Relaxed structures from a DFT study of these cases:
- N on O's site with added H near the interface of amorphous Al2O3 on bixbyite In2O3(001)
- N on O's site near the interface of amorphous Al2O3 on bixbyite In2O3(001)

They can include metastable forms and reference structures, such as a clean host or a free molecule. Learned potentials proposed many of the starting structures, and made any amorphous part.

A periodic cell (Al44HIn48NO137), relaxed in HSE06:
231
Lattice="10.1571 0 0 0 10.1571 0 0 0 26.5713" pbc="T T T"
O 6.445 3.998 0.17
O 1.944 4.494 0.256
O 3.871 9.491 0.36
In 2.678 7.783 0.953
In 7.869 2.693 1.122
In 0.086 4.954 1.086
In 0.21 9.842 1.077
In 2.71 2.795 1.243
In 7.613 7.762 1.15
In 5.289 0.578 1.251
In 5.356 5.44 1.272
O 9.311 1.246 2.1
O 1.195 6.436 2.137
O 6.315 9.099 2.131
O 4.191 4.05 2.24
O 4.007 6.799 2.327
O 1.714 9.175 2.412
O 8.738 4.137 2.482
O 6.797 6.35 2.527
O 9.076 8.671 2.475
O 3.663 1.349 2.55
O 6.496 1.736 2.63
O 1.369 3.64 2.681
In 7.825 0.131 3.328
In 2.652 5.251 3.315
In 0.484 7.764 3.649
In 9.977 2.679 3.684
In 5.522 7.772 3.668
In 4.915 2.688 3.765
In 2.665 0.162 3.992
In 7.794 5.231 4.062
O 4.007 8.734 4.748
O 1.351 1.707 4.828
O 6.443 3.689 4.826
O 9.109 6.813 4.801
O 8.746 1.281 4.866
O 3.66 4.146 4.909
O 1.732 6.367 4.871
O 6.791 9.197 4.851
O 6.322 6.446 5.231
O 1.254 9.118 5.203
O 4.101 1.343 5.273
O 9.206 4.04 5.256
In 0.158 0.505 6.221
In 2.688 2.713 6.223
In 7.779 2.704 6.23
In 5.222 4.91 6.24
In 0.16 5.591 6.217
In 2.676 7.785 6.21
In 7.757 7.787 6.207
In 5.233 9.977 6.204
O 6.343 1.371 7.178
O 1.272 4.055 7.202
O 4.103 6.451 7.195
O 9.179 9.132 7.169
O 8.734 6.372 7.55
O 3.652 9.214 7.523
O 1.72 1.295 7.567
O 9.12 1.736 7.635
O 6.801 4.135 7.555
O 1.337 6.814 7.622
O 6.416 8.764 7.616
O 4.028 3.678 7.669
In 7.757 0.178 8.398
In 2.684 5.258 8.425
In 4.87 7.809 8.745
In 9.953 7.795 8.743
In 0.501 2.72 8.758
In 5.575 2.718 8.771
In 2.681 0.175 9.082
In 7.773 5.258 9.089
O 6.419 6.834 9.832
O 1.337 8.768 9.81
O 6.799 1.303 9.932
O 4.021 1.746 9.921
O 9.118 3.68 9.867
O 8.721 9.223 9.933
O 1.709 4.163 9.98
O 3.636 6.401 9.955
O 1.257 1.396 10.326
O 6.372 4.079 10.298
O 9.2 6.449 10.323
O 4.106 9.173 10.287
In 5.21 0.548 11.312
In 2.689 2.715 11.328
In 7.784 2.728 11.279
In 0.137 4.899 11.303
In 5.254 5.621 11.276
In 2.68 7.817 11.277
In 7.731 7.799 11.276
In 0.106 10.016 11.279
H 2.426 10.082 12.09
O 4.137 4.06 12.163
O 6.299 9.15 12.22
O 9.162 1.382 12.373
O 1.219 6.462 12.382
N 1.812 9.387 12.522
O 6.428 1.823 12.636
O 8.755 4.133 12.635
O 6.805 6.378 12.601
O 9.109 8.765 12.645
O 1.357 3.672 12.738
O 4.037 6.867 12.676
O 3.64 1.336 12.832
In 7.676 0.134 13.427
In 2.742 5.284 13.387
In 4.92 2.739 13.847
In 0.352 7.729 13.817
In 9.999 2.733 13.903
In 5.512 7.748 13.927
In 7.856 5.303 14.148
In 2.552 0.048 14.365
O 3.808 4.236 14.812
O 8.889 6.969 14.884
O 6.979 8.958 14.874
O 4.173 9.028 15.023
O 1.036 1.421 15.105
O 6.71 3.57 15.09
O 8.658 1.115 15.207
O 5.779 1.252 15.221
O 6.1 6.139 15.246
O 9.337 4.153 15.325
O 2.139 6.272 15.261
O 1.061 8.89 15.415
Al 7.238 1.999 15.793
Al 7.979 8.067 15.955
Al 4.782 0.126 16.103
Al 10.105 0.179 16.096
O 3.315 1.123 16.265
Al 6.018 4.738 16.257
Al 3.048 4.911 16.287
O 1.591 3.857 16.428
Al 1.898 2.076 16.733
Al 0.04 4.755 16.719
Al 1.668 7.257 16.692
O 9.123 9.051 16.928
O 4.623 4.084 17.124
O 0.101 6.483 17.199
O 7.451 4.872 17.399
O 7.047 7.597 17.366
O 0.622 1.059 17.541
O 7.296 2.055 17.563
O 2.847 6.1 17.649
O 5.573 9.894 17.601
O 1.459 8.482 18.018
O 9.753 3.923 18.316
Al 7.988 3.469 18.416
Al 7.583 6.316 18.407
Al 9.857 8.133 18.36
O 2.448 2.761 18.47
Al 4.166 3.196 18.567
Al 5.85 8.292 18.59
Al 6.509 0.811 18.729
O 4.138 7.986 18.981
Al 0.756 0.698 19.279
Al 1.091 3.581 19.35
O 5.006 1.809 19.387
Al 3.355 6.211 19.405
O 6.207 6.59 19.412
O 8.896 6.95 19.449
Al 2.594 8.703 19.35
O 6.818 9.404 19.608
O 9.741 9.528 19.611
O 6.93 3.902 19.729
O 4.287 4.56 19.663
O 2.454 0.253 19.768
O 7.716 1.441 20.051
O 0.299 2.187 20.168
O 1.879 4.872 20.249
O 2.108 7.318 20.305
Al 5.942 5.309 20.603
Al 8.239 9.828 20.664
Al 3.93 1.012 20.781
Al 6.486 2.566 20.925
O 4.282 6.259 21.218
Al 8.566 6.779 21.256
Al 3.689 4.24 21.421
O 3.098 2.477 21.513
Al 9.257 2.262 21.559
Al 1.667 6.16 21.642
O 5.531 1.228 21.742
O 7.31 5.673 21.738
O 5.447 3.946 21.794
O 7.9 8.368 21.802
O 3.74 9.5 21.784
O 9.18 0.533 22.018
O 10.055 6.116 21.999
O 7.756 2.943 22.115
Al 3.988 7.719 22.198
O 0.143 3.389 22.494
O 2.489 4.673 22.686
Al 1.821 2.859 22.81
O 2.403 7.35 22.868
O 1.498 0.977 22.951
Al 6.944 4.241 23.091
Al 2.942 0.004 23.211
Al 6.944 8.306 23.343
Al 0.012 0.086 23.408
Al 9.969 4.956 23.399
Al 5.733 1.199 23.486
O 5.227 7.737 23.485
O 0.122 8.584 23.964
O 6.904 10.032 23.984
O 4.114 0.928 24.133
O 6.165 2.739 24.177
O 8.441 4.694 24.167
O 6.135 5.396 24.18
O 7.957 7.407 24.443
Al 1.767 7.71 24.547
O 1.644 3.158 24.59
O 0.868 5.878 24.558
O 2.506 9.358 24.664
O 9.495 1.063 24.786
Al 4.835 6.356 24.899
Al 2.324 4.866 25.148
Al 7.504 5.832 25.248
O 4.105 4.592 25.29
Al 7.931 0.359 25.381
Al 9.461 7.795 25.404
O 3.145 6.821 25.463
Al 0.47 2.264 25.581
Al 5.264 3.279 25.584
Al 3.23 0.484 25.758
O 6.031 6.725 26.295
O 0.888 8.087 26.333
O 8.623 9.162 26.321
O 4.216 2.015 26.44
O 1.591 1.183 26.535
O 6.95 1.169 26.529
O 8.797 6.358 26.543
O 9.582 3.228 26.566
